Relaxed point defects in MgMoO4 (C2/m)

Each is one defect in a periodic cell, named by the atoms that it adds and removes. Nearby atoms may have rearranged, and its site needn't be the most stable one. Unless it was free, the lattice is the bulk crystal's, which may come from another functional.

O in place of one Mg atom (Mg15Mo16O65, charge +4), loosely relaxed in r2SCAN:
96
Lattice="-8.2762 0 -6.6548 2.0125 -9.2765 -6.7479 -2.0125 -9.2765 6.7479" pbc="T T T"
O -6.32 -10.443 -11.543
O -6.301 -8.126 -11.536
O -5.547 -9.292 -11.324
O -3.123 -8.671 -10.236
O -6.05 -12.247 -9.343
O -6.033 -6.306 -9.346
O -6.181 -9.284 -9.114
Mo -5.469 -9.272 -7.416
O -4.522 -10.68 -7.117
O -4.528 -7.855 -7.131
O -4.493 -13.814 -6.996
O 0.618 -9.272 -7.014
O -4.499 -4.727 -6.99
Mg -8.198 -16.843 -6.813
Mg -3.154 -12.182 -6.702
Mg -3.158 -6.361 -6.674
O -6.881 -15.385 -6.51
O -7.012 -12.486 -6.486
O -7.003 -6.089 -6.476
O -6.95 -3.205 -6.526
O -1.789 -10.681 -6.316
O -6.924 -9.277 -6.33
O -1.798 -7.876 -6.311
Mo -6.099 -13.897 -6.062
Mo -6.109 -4.658 -6.071
Mo -0.862 -9.276 -5.945
O -3.316 -12.513 -4.671
O -3.319 -6.039 -4.659
O -3.39 -15.498 -4.606
O -3.297 -3.101 -4.587
O -8.435 -10.748 -4.521
O -8.435 -7.809 -4.521
O -5.915 -13.923 -4.32
Mg -1.727 -13.774 -4.309
Mg -1.712 -4.802 -4.303
O -5.909 -4.606 -4.334
O -4.737 -0.545 -4.254
Mg -6.911 -9.271 -4.224
O -0.408 -9.278 -4.153
O -0.12 -12.278 -4.132
O -5.378 -10.633 -4.107
O -5.37 -7.916 -4.114
O -0.103 -6.285 -4.134
Mo -4.17 -11.626 -3.351
Mo -9.268 -11.766 -3.304
Mo 0.951 -11.251 -3.256
Mo 0.97 -7.308 -3.254
Mo -4.178 -6.921 -3.337
Mo -9.262 -6.785 -3.302
Mo -3.958 -2.069 -3.34
Mo -3.979 -16.425 -3.234
O -8.082 -12.789 -2.56
O -2.951 -10.611 -2.628
O -2.963 -7.938 -2.611
O -8.076 -5.749 -2.575
O -2.623 -17.096 -2.45
Mg -6.492 -14.019 -2.389
O -2.34 -13.914 -2.374
O -2.339 -4.714 -2.365
Mg -6.494 -4.498 -2.402
O -2.682 -1.378 -2.445
Mg -1.484 -9.272 -2.285
O -7.207 -9.233 -2.262
O -4.995 -2.913 -2.168
O -4.945 -15.512 -2.067
O -4.983 -12.564 -2.044
O -5.02 -5.994 -2.035
O -0.028 -10.756 -1.864
O -0.016 -7.796 -1.863
Mo -2.172 -13.938 -0.618
Mo -2.183 -4.642 -0.615
Mo -7.232 -9.329 -0.531
O -1.274 -15.355 -0.156
O -1.308 -3.196 -0.191
Mg 0.046 -1.713 -0.169
O -1.394 -12.477 -0.12
O -1.437 -9.28 -0.148
O -1.374 -6.076 -0.08
Mg -5.143 -12.34 -0.017
O -6.534 -10.861 -0.048
O -8.98 -9.301 -0.036
Mg -5.193 -6.25 0.001
Mg -0.088 -10.973 0.137
O -6.461 -7.889 0.12
Mg -0.084 -7.6 0.14
O -3.945 -10.702 0.17
O -3.894 -7.799 0.158
O -3.789 -13.99 0.286
O -3.804 -4.577 0.274
Mo -3.088 -9.265 0.651
O -2.942 -9.268 2.388
O -2.237 -12.732 2.613
O -2.243 -5.832 2.616
Mg -3.163 -9.26 4.354
O -1.797 -10.761 4.611
O -1.775 -7.786 4.621

O in place of one Mg atom (Mg15Mo16O65, charge +2), loosely relaxed in r2SCAN:
96
Lattice="-8.2762 0 -6.6548 2.0125 -9.2765 -6.7479 -2.0125 -9.2765 6.7479" pbc="T T T"
O -6.27 -8.073 -11.556
O -6.454 -10.707 -11.352
Mg -4.772 -9.482 -11.028
O -6.081 -12.592 -9.365
O -6.074 -6.16 -9.441
O -5.76 -8.973 -9.2
Mo -5.394 -9.142 -7.44
O -4.565 -10.641 -7.2
O -4.741 -13.882 -7.03
O 0.505 -9.548 -7.01
O -4.378 -7.829 -6.978
O -4.428 -4.666 -6.964
Mo -6.528 -13.942 -6.682
O -6.969 -12.3 -6.665
Mg -3.21 -12.144 -6.693
Mg -3.015 -6.297 -6.738
O -1.633 -7.753 -6.515
O -6.904 -6.089 -6.516
O -6.943 -3.266 -6.493
O -6.905 -9.122 -6.374
O -2 -10.563 -6.133
O -6.82 -16.237 -5.996
Mo -0.902 -9.225 -5.963
Mo -6.041 -4.667 -6.04
O -8.074 -16.482 -5.852
O -6.475 -14.289 -4.962
O -3.46 -12.537 -4.691
O -3.25 -6.075 -4.681
O -3.199 -3.293 -4.67
O -3.388 -15.333 -4.638
O -8.443 -10.633 -4.614
Mg -1.863 -13.881 -4.328
O -8.359 -7.576 -4.34
O -5.887 -4.691 -4.28
Mg -1.696 -4.704 -4.318
Mg -6.926 -9.189 -4.194
O -0.465 -8.974 -4.203
O -0.146 -6.15 -4.153
O -0.332 -12.482 -4.077
O -5.412 -10.57 -4.094
O -5.339 -7.902 -4.059
O -5.367 -1.559 -4.072
O -5.25 -17.452 -3.956
Mo 0.956 -11.557 -3.377
Mo -4.175 -11.548 -3.375
Mo -4.094 -16.326 -3.314
Mo -9.228 -11.644 -3.331
Mo 0.92 -7.193 -3.301
Mo -4.131 -6.904 -3.324
Mo -4.079 -2.446 -3.33
O -7.972 -12.647 -2.65
O -2.879 -10.597 -2.7
O -2.93 -7.901 -2.566
O -2.94 -1.365 -2.61
O -2.793 -17.166 -2.545
Mg -6.525 -14.002 -2.372
O -2.341 -4.727 -2.362
Mg -6.474 -4.594 -2.361
O -2.271 -13.812 -2.317
O -7.542 -9.391 -2.292
Mg -1.413 -9.233 -2.349
O -4.999 -15.349 -2.088
O -4.985 -12.546 -2.106
O 0.218 -10.583 -2.037
O -5.032 -6.048 -1.994
O 0.042 -7.687 -1.865
O -8.389 -5.781 -1.853
O -4.92 -3.269 -1.946
Mo -1.904 -13.632 -0.637
Mo -7.301 -9.379 -0.558
Mo -2.258 -4.646 -0.594
O -1.508 -11.997 -0.363
O -0.29 -14.42 -0.34
O -6.31 -10.746 -0.169
O -1.397 -9.132 -0.172
O -1.402 -3.208 -0.167
O -6.592 -7.826 -0.103
Mg -5.069 -12.307 0.006
Mg -0.007 -10.687 0.016
O -1.408 -6.035 -0.004
Mg -0.014 -1.736 -0.027
Mg -5.26 -6.288 0.053
O -3.807 -10.72 0.153
Mg -0.067 -7.491 0.212
O -3.47 -13.985 0.276
O -3.971 -7.843 0.289
O -3.879 -4.614 0.304
O -8.806 -9.627 0.384
Mo -3.04 -9.261 0.683
O -2.866 -9.363 2.413
O -2.103 -12.688 2.535
O -2.333 -5.914 2.857
Mo -1.084 -6.824 3.633
Mg -3.378 -9.36 4.397
O -1.873 -7.993 4.623
O -1.848 -10.834 4.651

O in place of one Mg atom (Mg15Mo16O65), loosely relaxed in r2SCAN:
96
Lattice="-8.2762 0 -6.6548 2.0125 -9.2765 -6.7479 -2.0125 -9.2765 6.7479" pbc="T T T"
O -6.796 -10.753 -11.425
O -5.953 -12.48 -9.336
O -5.925 -6.133 -9.334
O -5.698 -9.252 -9.012
Mo -5.372 -9.263 -7.336
O -4.524 -13.894 -6.965
O 0.656 -9.296 -7.014
O -4.528 -4.674 -6.967
O -4.52 -10.738 -6.909
O -4.51 -7.798 -6.896
Mg -3.206 -12.191 -6.677
Mg -3.183 -6.36 -6.665
Mg -8.255 -16.939 -6.586
O -1.801 -10.721 -6.629
O -1.789 -7.842 -6.581
Mg -8.219 -1.612 -6.574
O -7.062 -12.533 -6.469
O -7.093 -6.006 -6.522
O -6.94 -15.402 -6.411
O -6.974 -9.265 -6.393
O -6.904 -3.145 -6.358
Mo -0.955 -9.293 -6.093
Mo -6.121 -13.925 -6.032
Mo -6.122 -4.653 -6.03
O 1.396 -7.792 -4.793
O -3.287 -15.365 -4.712
O -8.487 -7.836 -4.654
O -3.333 -3.173 -4.724
O -3.303 -12.492 -4.634
O -8.454 -10.71 -4.623
O -3.269 -6.048 -4.623
O -0.997 -9.335 -4.352
O -5.864 -13.883 -4.294
Mg -1.771 -13.905 -4.334
Mg -6.968 -9.256 -4.297
O -5.865 -4.769 -4.294
Mg -1.769 -4.628 -4.339
O -5.441 -7.893 -4.077
O -5.438 -10.62 -4.039
O -0.29 -12.694 -3.875
O -5.083 -17.407 -3.774
O -0.265 -5.796 -3.819
O -5.092 -1.132 -3.726
Mo -4.197 -11.605 -3.335
Mo 0.96 -11.594 -3.332
Mo 0.949 -6.959 -3.326
Mo -4.188 -6.943 -3.346
Mo -3.823 -16.089 -3.172
Mo -3.828 -2.466 -3.163
O -8.118 -12.71 -2.658
O -2.988 -10.632 -2.57
O -3.003 -7.964 -2.608
O -8.085 -5.903 -2.627
O -2.636 -17.144 -2.538
O -2.565 -4.187 -2.45
O -2.625 -1.414 -2.548
O -2.557 -14.336 -2.446
Mg -6.538 -13.984 -2.377
Mg -1.409 -9.295 -2.392
O -7.519 -9.179 -2.358
Mg -6.534 -4.602 -2.376
O -4.991 -15.413 -2.008
O -4.967 -12.572 -2.014
O 0.107 -10.666 -2.03
O 0.068 -7.893 -2.046
O -4.935 -5.994 -1.997
O -5.017 -3.15 -2.025
Mo -2.241 -13.993 -0.689
Mo -2.241 -4.545 -0.694
Mo -7.344 -9.247 -0.604
O -1.421 -12.493 -0.458
O -1.45 -6.063 -0.482
O -6.529 -10.745 -0.214
O -1.435 -9.295 -0.237
O -1.299 -15.314 -0.133
O -6.498 -7.796 -0.12
O -1.266 -3.249 -0.135
Mg -5.206 -12.233 -0.014
Mg -0.033 -10.935 -0.032
Mg -0.058 -7.616 -0.047
Mg -5.172 -6.309 0.003
O -8.952 -9.258 0.187
O -3.791 -13.963 0.279
O -3.881 -10.719 0.253
O -3.84 -7.82 0.26
O -3.785 -4.565 0.281
Mo -3.011 -9.282 0.694
O -6.507 -9.285 2.324
O -2.749 -9.289 2.435
O -2.322 -12.478 2.535
O -2.285 -6.028 2.572
Mo -1.025 -11.628 3.325
Mo -1.019 -6.941 3.338
Mg -3.165 -9.286 4.412
O -1.766 -10.758 4.717
O -1.81 -7.798 4.712

O in place of one Mg atom (Mg15Mo16O65, charge -2), loosely relaxed in r2SCAN:
96
Lattice="-8.2762 0 -6.6548 2.0125 -9.2765 -6.7479 -2.0125 -9.2765 6.7479" pbc="T T T"
O -6.808 -10.739 -11.483
O -6.792 -7.82 -11.463
O -5.945 -12.442 -9.352
O -5.936 -6.126 -9.363
O -6.126 -9.497 -9.068
O -4.642 -9.46 -9.129
Mo -5.218 -9.32 -7.326
O -4.489 -13.88 -6.962
O 0.663 -9.259 -7.044
O -4.504 -4.673 -6.97
O -4.516 -7.811 -6.836
Mg -3.101 -12.236 -6.719
Mg -8.26 -7.641 -6.701
Mg -3.121 -6.323 -6.734
Mg -8.228 -16.927 -6.629
O -4.442 -10.708 -6.643
O -1.758 -10.722 -6.592
O -1.809 -7.866 -6.595
O -7.012 -6.029 -6.568
Mg -8.227 -1.618 -6.633
O -6.958 -12.466 -6.536
O -6.893 -9.295 -6.452
O -6.942 -15.34 -6.435
O -6.892 -3.152 -6.387
Mo -0.927 -9.278 -6.098
Mo -6.088 -13.884 -6.046
Mo -6.094 -4.651 -6.045
O -3.227 -15.278 -4.675
O -3.281 -6.096 -4.673
O -3.278 -3.296 -4.699
O -3.272 -12.46 -4.642
O -8.423 -10.71 -4.626
O -8.404 -7.837 -4.643
Mg -1.758 -13.909 -4.304
O -5.87 -13.809 -4.304
Mg -6.919 -9.276 -4.301
O -0.955 -9.267 -4.349
O -5.885 -4.783 -4.307
Mg -1.785 -4.632 -4.325
O -5.267 -17.07 -4.205
O -4.82 -1.137 -4.064
O -0.203 -12.695 -3.958
O -5.437 -10.659 -4.018
O -5.377 -7.936 -4.043
O -0.227 -5.833 -3.981
Mo -4.08 -16.227 -3.369
Mo 0.972 -11.548 -3.355
Mo 0.957 -6.966 -3.38
Mo -9.261 -11.612 -3.302
Mo -4.172 -11.621 -3.319
Mo -9.252 -6.949 -3.312
Mo -4.159 -6.925 -3.33
Mo -3.919 -2.326 -3.292
O -2.886 -17.322 -2.688
O -8.073 -12.685 -2.609
O -3.002 -10.586 -2.564
O -2.952 -7.911 -2.57
O -8.061 -5.893 -2.604
O -2.556 -1.552 -2.519
Mg -6.484 -14.005 -2.372
O -2.367 -13.91 -2.363
Mg -1.416 -9.274 -2.395
O -7.483 -9.216 -2.362
O -2.422 -4.626 -2.388
Mg -6.476 -4.539 -2.378
O -0.025 -10.727 -2.055
O 0.056 -7.852 -2.071
O -4.956 -15.368 -2.009
O -4.967 -12.545 -1.989
O -4.975 -6.011 -2.002
O -4.996 -3.122 -2.028
Mo -2.163 -13.929 -0.62
Mo -7.313 -9.256 -0.602
Mo -2.163 -4.646 -0.646
O -1.289 -15.367 -0.213
O -6.477 -10.738 -0.204
O -1.395 -9.269 -0.231
O -6.471 -7.791 -0.165
O -1.367 -6.128 -0.225
O -1.22 -3.257 -0.229
O -1.326 -12.485 -0.142
Mg -5.167 -12.251 0.046
Mg -0.001 -10.916 -0.037
Mg -5.152 -6.286 0.049
O -8.936 -9.261 0.158
O -3.839 -7.83 0.238
O -3.765 -13.954 0.285
O -3.832 -10.727 0.271
O -3.752 -4.59 0.284
Mo -2.982 -9.27 0.686
O -2.72 -9.25 2.42
O -2.287 -12.5 2.628
O -2.238 -6.029 2.59
Mg -3.306 -9.27 4.361
O -1.738 -10.698 4.695
O -1.806 -7.82 4.68

O in place of one Mg atom (Mg15Mo16O65, charge -1, atomic moments summing to 0.9 μB), loosely relaxed in r2SCAN:
96
Lattice="-8.2762 0 -6.6548 2.0125 -9.2765 -6.7479 -2.0125 -9.2765 6.7479" pbc="T T T"
O -6.432 -10.784 -11.357
Mg -4.958 -9.307 -11.062
O -6.606 -8.056 -11.149
O -6.153 -12.609 -9.286
O -5.981 -5.992 -9.35
O -5.418 -9.329 -9.041
Mo -5.287 -9.299 -7.301
O -6.605 -15.856 -6.972
O 0.537 -9.569 -7.036
O -4.448 -4.679 -6.961
O -4.801 -13.941 -6.908
O -4.605 -10.818 -6.827
O -4.314 -7.927 -6.845
Mg -3.239 -12.28 -6.684
Mg -3.025 -6.333 -6.697
O -2.016 -10.659 -6.552
O -7.073 -12.379 -6.532
O -1.635 -7.768 -6.506
O -6.899 -6.138 -6.458
O -6.988 -3.304 -6.535
O -6.911 -9.202 -6.419
Mo -6.485 -13.949 -6.139
Mo -0.974 -9.336 -6.094
Mo -6.061 -4.679 -6.048
O -6.934 -15.958 -5.687
O -8.496 -7.866 -4.672
O -3.276 -3.252 -4.684
O -3.38 -15.333 -4.606
O -3.353 -12.535 -4.621
O -8.45 -10.665 -4.641
O -3.321 -6.054 -4.649
O -6.121 -13.786 -4.443
Mg -1.821 -13.936 -4.265
O -0.8 -9.437 -4.341
Mg -6.971 -9.229 -4.252
Mg -1.756 -4.656 -4.301
O -5.888 -4.621 -4.292
O -0.353 -12.524 -4.057
O -0.261 -5.998 -4.14
O -5.379 -1.42 -4.073
O -5.363 -17.32 -3.966
O -5.44 -10.597 -4.04
O -5.405 -7.904 -4.039
Mo 0.937 -11.579 -3.376
Mo -4.131 -16.31 -3.289
Mo -9.262 -11.594 -3.323
Mo -4.177 -11.566 -3.347
Mo 0.975 -6.953 -3.348
Mo -4.18 -6.916 -3.31
Mo -4.167 -2.409 -3.335
O -2.933 -10.581 -2.653
O -2.869 -17.266 -2.585
O -8.014 -12.566 -2.61
O -2.955 -7.912 -2.587
O -8.071 -5.979 -2.614
O -2.958 -1.401 -2.617
Mg -6.494 -13.934 -2.38
Mg -1.373 -9.245 -2.414
Mg -6.585 -4.641 -2.356
O -2.436 -4.602 -2.368
O -7.566 -9.302 -2.329
O -2.086 -14.065 -2.189
O -4.953 -15.342 -2.013
O -4.916 -12.561 -2.039
O 0.197 -10.607 -2.047
O 0.105 -7.815 -2.016
O -5.04 -6.054 -1.963
O -5.055 -3.255 -1.984
Mo -7.323 -9.409 -0.58
Mo -2.265 -4.636 -0.61
Mo -1.916 -13.685 -0.488
O -1.587 -12.005 -0.387
O -6.512 -10.916 -0.273
O -1.417 -9.208 -0.265
O -1.35 -6.049 -0.21
O -1.399 -3.216 -0.142
Mg -5.101 -12.288 0.024
Mg -0.019 -10.757 -0.025
O -6.368 -8.045 -0.044
Mg -0.032 -7.581 -0.014
Mg -0.007 -1.702 -0.005
O -3.954 -10.6 0.094
Mg -5.257 -6.347 0.086
O -0.424 -14.393 0.17
O -3.565 -13.949 0.327
O -3.79 -7.727 0.343
O -3.884 -4.647 0.297
O -8.837 -9.536 0.38
Mo -3.02 -9.25 0.655
O -2.847 -9.449 2.386
O -2.278 -5.932 2.541
O -2.18 -12.607 2.568
Mo -1.06 -6.937 3.29
Mg -3.351 -9.334 4.396
O -1.892 -7.902 4.481
O -1.846 -10.772 4.679

O in place of one Mg atom (Mg15Mo16O65, charge +1, atomic moments summing to 0.9 μB), loosely relaxed in r2SCAN:
96
Lattice="-8.2762 0 -6.6548 2.0125 -9.2765 -6.7479 -2.0125 -9.2765 6.7479" pbc="T T T"
O -6.307 -8.069 -11.491
O -6.465 -10.724 -11.356
Mg -4.803 -9.452 -11.068
O -6.069 -12.607 -9.39
O -6.06 -6.11 -9.411
O -5.723 -8.972 -9.189
Mo -5.377 -9.155 -7.436
O -4.565 -10.666 -7.198
O -4.752 -13.921 -6.974
O 0.499 -9.554 -7.016
O -4.361 -7.843 -6.962
O -4.428 -4.658 -6.969
O -6.971 -12.304 -6.678
Mg -3.215 -12.174 -6.694
Mg -8.27 -10.7 -6.657
Mg -3.014 -6.286 -6.744
Mo -6.524 -13.946 -6.515
O -1.636 -7.745 -6.535
Mg -8.327 -7.503 -6.466
O -6.871 -6.116 -6.505
O -6.971 -3.296 -6.482
O -6.892 -9.133 -6.378
O -2.015 -10.573 -6.169
O -6.912 -16.207 -6.049
Mo -0.92 -9.229 -5.982
Mo -6.035 -4.676 -6.034
O -8.184 -16.411 -5.808
O -6.428 -14.083 -4.796
O -3.438 -12.551 -4.688
O -3.254 -6.071 -4.682
O -3.21 -3.283 -4.659
O -3.383 -15.341 -4.639
O -8.438 -10.641 -4.629
O -8.343 -7.595 -4.364
Mg -1.846 -13.906 -4.322
O -5.884 -4.699 -4.271
Mg -1.695 -4.699 -4.319
Mg -6.924 -9.197 -4.199
O -0.519 -8.994 -4.228
O -0.337 -12.5 -4.096
O -5.395 -10.574 -4.118
O -0.139 -6.129 -4.144
O -5.265 -17.433 -3.976
O -5.329 -7.911 -4.049
O -5.402 -1.548 -4.049
Mo 0.958 -11.582 -3.388
Mo -4.157 -11.546 -3.387
Mo -4.103 -16.324 -3.319
Mo -9.231 -11.622 -3.327
Mo 0.963 -7.157 -3.311
Mo -4.126 -6.902 -3.319
Mo -4.111 -2.444 -3.325
Mo -9.337 -6.838 -3.035
O -2.864 -10.586 -2.725
O -2.805 -17.178 -2.556
O -7.983 -12.614 -2.622
O -2.919 -7.895 -2.564
O -2.967 -1.365 -2.604
Mg -6.507 -13.963 -2.427
Mg -1.385 -9.228 -2.36
O -2.35 -4.749 -2.367
O -2.258 -13.834 -2.313
O -7.538 -9.435 -2.315
Mg -6.516 -4.635 -2.334
O -4.998 -15.336 -2.093
O -4.967 -12.53 -2.108
O 0.23 -10.594 -2.053
O -5.035 -6.06 -1.986
O 0.081 -7.714 -1.889
O -8.362 -5.812 -1.89
O -4.936 -3.293 -1.947
Mo -1.904 -13.613 -0.628
Mo -7.304 -9.408 -0.569
Mo -2.255 -4.649 -0.6
O -1.532 -11.964 -0.378
O -0.305 -14.366 -0.288
O -1.377 -9.136 -0.184
O -1.42 -3.193 -0.197
O -6.374 -10.811 -0.142
O -6.543 -7.894 -0.126
Mg -5.07 -12.286 0.009
O -1.368 -6.017 -0.015
Mg -0.016 -1.728 -0.025
O -3.83 -10.673 0.107
Mg -5.266 -6.336 0.056
O -3.479 -13.969 0.288
O -3.885 -7.793 0.306
O -3.871 -4.634 0.302
O -8.821 -9.623 0.367
Mo -3.021 -9.252 0.678
O -2.864 -9.398 2.412
O -2.105 -12.675 2.545
O -2.309 -5.919 2.842
Mg -3.38 -9.359 4.396
O -1.871 -7.994 4.611
O -1.865 -10.826 4.653

O in place of one Mg atom (Mg15Mo16O65, charge +3, atomic moments summing to 0.9 μB), loosely relaxed in r2SCAN:
96
Lattice="-8.2762 0 -6.6548 2.0125 -9.2765 -6.7479 -2.0125 -9.2765 6.7479" pbc="T T T"
O -6.307 -10.452 -11.553
O -6.288 -8.124 -11.547
O -5.529 -9.295 -11.37
O -3.129 -8.674 -10.217
Mo -7.3 -7.323 -9.903
O -6.048 -12.237 -9.333
O -6.032 -6.313 -9.337
O -6.155 -9.278 -9.114
Mo -5.459 -9.271 -7.423
O -4.517 -10.685 -7.12
O -4.513 -7.856 -7.129
O -4.496 -13.823 -6.993
O 0.606 -9.273 -7.019
O -4.495 -4.717 -6.989
Mg -8.201 -16.829 -6.818
Mg -3.16 -12.192 -6.696
Mg -3.164 -6.352 -6.671
O -6.909 -15.354 -6.513
O -6.993 -12.466 -6.48
O -6.961 -6.121 -6.468
O -6.97 -3.242 -6.53
O -1.8 -10.677 -6.309
O -6.916 -9.275 -6.335
O -1.799 -7.873 -6.308
Mo -6.101 -13.889 -6.057
Mo -6.106 -4.671 -6.064
Mo -0.864 -9.276 -5.945
O -3.316 -12.523 -4.675
O -3.319 -6.03 -4.664
O -3.399 -15.511 -4.606
O -3.297 -3.095 -4.586
O -8.437 -10.747 -4.527
O -8.436 -7.805 -4.526
O -5.919 -13.93 -4.313
Mg -1.718 -13.76 -4.311
Mg -1.708 -4.81 -4.303
O -5.908 -4.602 -4.322
Mg -6.891 -9.27 -4.229
O -0.4 -9.279 -4.155
O -4.749 -0.551 -4.236
O -0.109 -12.269 -4.129
O -5.383 -10.652 -4.106
O -5.369 -7.9 -4.103
O -0.09 -6.296 -4.136
Mo -4.17 -11.63 -3.352
Mo -9.271 -11.766 -3.311
Mo -4.175 -6.913 -3.335
Mo -9.265 -6.786 -3.306
Mo -3.959 -2.075 -3.333
Mo -3.981 -16.428 -3.228
Mo 0.958 -11.235 -3.249
O -8.082 -12.789 -2.569
O -2.944 -10.627 -2.638
O -2.95 -7.915 -2.617
O -8.081 -5.747 -2.579
O -2.624 -17.102 -2.447
Mg -6.49 -14.01 -2.381
O -2.343 -13.918 -2.382
O -2.344 -4.703 -2.374
Mg -6.491 -4.509 -2.394
O -2.688 -1.372 -2.442
Mg -1.499 -9.271 -2.282
O -7.224 -9.235 -2.268
O -4.991 -2.922 -2.159
O -4.944 -15.51 -2.064
O -4.985 -12.564 -2.038
O -5.021 -5.994 -2.024
O -0.034 -10.755 -1.868
O -0.026 -7.791 -1.868
Mo -2.179 -13.94 -0.624
Mo -2.191 -4.631 -0.618
Mo -7.241 -9.325 -0.532
O -1.307 -15.374 -0.165
O -1.357 -3.164 -0.195
Mg 0.045 -1.74 -0.175
O -1.382 -12.495 -0.123
O -1.424 -9.278 -0.148
O -1.355 -6.041 -0.081
Mg -5.146 -12.309 -0.019
O -6.551 -10.848 -0.039
O -9.01 -9.302 -0.027
Mg -5.192 -6.283 0.003
Mg -0.089 -10.97 0.131
O -6.49 -7.892 0.122
Mg -0.084 -7.586 0.133
O -3.917 -10.707 0.162
O -3.868 -7.8 0.161
O -3.793 -13.982 0.286
O -3.812 -4.585 0.28
Mo -3.079 -9.265 0.653
O -2.943 -9.271 2.397
O -2.233 -12.741 2.607
O -2.244 -5.828 2.617
Mg -3.158 -9.264 4.356
O -1.797 -10.768 4.607
O -1.774 -7.787 4.62

Mg in place of one O atom (Mg17Mo16O63, charge -2, atomic moments summing to 1.8 μB), loosely relaxed in r2SCAN:
96
Lattice="-8.2762 0 -6.6548 2.0125 -9.2765 -6.7479 -2.0125 -9.2765 6.7479" pbc="T T T"
O -6.467 -10.562 -11.379
O -6.216 -7.692 -11.406
Mg -4.887 -9.218 -11.013
Mo -7.25 -11.478 -10.003
O -5.943 -12.462 -9.381
O -5.504 -9.417 -9.084
Mo -5.306 -9.315 -7.339
O 0.738 -9.194 -7.095
O -4.494 -7.83 -6.983
O -6.819 -6.087 -6.998
O -4.487 -4.643 -7.045
O -4.439 -13.896 -6.934
O -4.38 -10.696 -6.838
Mg -8.204 -16.878 -6.71
O -1.832 -7.756 -6.712
Mg -8.171 -7.668 -6.717
Mg -3.176 -6.294 -6.744
Mg -8.255 -1.569 -6.658
O -6.867 -15.354 -6.59
Mg -2.954 -12.091 -6.622
O -6.884 -12.483 -6.492
Mg -8.231 -10.992 -6.536
O -6.887 -9.337 -6.356
O -6.877 -3.058 -6.399
O -1.636 -10.677 -6.208
Mo -6.044 -13.93 -6.045
Mo -0.834 -9.036 -6.021
Mo -6.136 -4.598 -6.041
O -3.269 -15.28 -4.657
O -8.399 -7.827 -4.677
O -3.304 -6.095 -4.681
O -3.41 -3.264 -4.676
O -3.288 -12.484 -4.602
O -8.25 -10.933 -4.42
O -5.953 -13.969 -4.278
Mg -1.715 -13.86 -4.279
O -5.975 -4.988 -4.304
Mg -1.811 -4.722 -4.329
Mg -6.926 -9.312 -4.243
O -5.283 -17.235 -4.061
O -0.73 -9.412 -4.077
O -5.436 -7.92 -4.085
Mo 0.345 -7.76 -4.123
O -0.172 -12.536 -4.033
O -5.298 -10.552 -3.992
O -5.349 -1.318 -4.044
O -0.274 -5.978 -3.934
Mo -4.203 -6.941 -3.36
Mo -4.075 -16.217 -3.343
Mo -4.086 -11.568 -3.279
Mo -9.232 -6.935 -3.333
Mo -4.11 -2.304 -3.328
O -2.8 -17.168 -2.661
O -2.838 -1.323 -2.668
O -8.453 -13.419 -2.57
O -3.005 -7.971 -2.633
O -8.043 -5.916 -2.59
O -2.867 -10.652 -2.452
Mg -6.467 -4.597 -2.365
O -2.418 -4.483 -2.394
Mg -6.432 -13.871 -2.327
O -2.32 -13.891 -2.332
O -7.47 -9.05 -2.327
Mg -1.359 -9.31 -2.227
O 0.051 -7.84 -2.099
Mg 0.492 -5.809 -2.074
O -4.961 -15.322 -2.048
O -4.98 -12.482 -2.005
O -4.948 -6.039 -1.974
O -4.942 -3.172 -1.977
O 0.211 -10.754 -1.9
Mo -2.158 -4.536 -0.653
Mo -2.156 -13.918 -0.576
Mo -7.262 -9.215 -0.595
O -1.125 -5.965 -0.463
O -6.468 -10.729 -0.28
O -1.296 -3.092 -0.24
O -1.286 -15.356 -0.147
O -1.307 -12.489 -0.079
O -1.343 -9.349 -0.138
O -6.344 -7.837 -0.058
Mg -5.198 -12.282 0.053
Mg -5.072 -6.25 0.056
O -3.71 -7.768 0.245
O -3.777 -13.91 0.288
O -3.895 -10.684 0.314
O -8.843 -9.226 0.325
O -3.713 -4.597 0.35
Mo -2.965 -9.27 0.721
O -2.736 -9.227 2.448
O -2.2 -5.96 2.588
O -2.479 -12.525 2.662
Mo -1.037 -11.876 3.413
Mg -3.292 -9.296 4.381
O -1.777 -7.823 4.646
O -1.718 -10.759 4.69
